Relaxed point defects in Gd2Si2O7 (P-1)

Each is one defect in a periodic cell, named by the atoms that it adds and removes. Nearby atoms may have rearranged, and its site needn't be the most stable one. Unless it was free, the lattice is the bulk crystal's, which may come from another functional.

One interstitial Cu atom (CuGd8O28Si8), relaxed in r2SCAN with the lattice free:
45
Lattice="6.701 -0.0065 -0.0327 -0.1761 6.7663 -0.0122 13.3973 -7.7208 12.2783" pbc="T T T"
Cu 3.307 3.387 0.001
O 1.545 0.554 0.061
O 6.586 4.445 0.977
O 4.673 1.894 1.416
Gd 6.968 2.109 1.439
Si 5.534 5.667 1.389
Gd 1.979 5.635 1.504
O 2.397 3.211 1.631
O 4.238 5.234 2.245
O 6.697 -0.115 2.266
Si 3.393 2.109 2.358
O 9.152 0.833 2.664
O 7.094 2.648 3.816
O 8.614 -1.723 3.867
O 10.549 2.66 3.858
Gd 10.939 -1.719 4.478
Gd 7.419 0.376 4.463
O 5.118 0.404 4.603
Si 7.683 -2.814 4.68
Si 10.793 1.523 5.048
O 6.457 -1.899 5.259
O 9.445 0.768 5.517
O 8.617 -3.313 5.965
O 11.394 2.366 6.315
O 10.566 -1.714 6.762
O 13.553 0.952 7.02
Si 9.218 -2.47 7.231
Si 12.328 1.868 7.599
O 14.893 -1.35 7.676
Gd 12.592 -1.322 7.816
Gd 9.072 0.773 7.802
O 9.462 -3.606 8.422
O 11.397 0.777 8.412
O 12.917 -3.594 8.463
O 10.859 -1.779 9.615
Si 16.618 -3.056 9.921
O 15.773 -6.18 10.035
O 13.314 -0.831 10.013
O 17.614 -4.157 10.648
Gd 18.032 -6.581 10.775
Gd 13.043 -3.055 10.841
Si 14.477 -6.613 10.89
O 15.338 -2.84 10.863
O 13.425 -5.392 11.302
O 18.466 -1.5 12.218
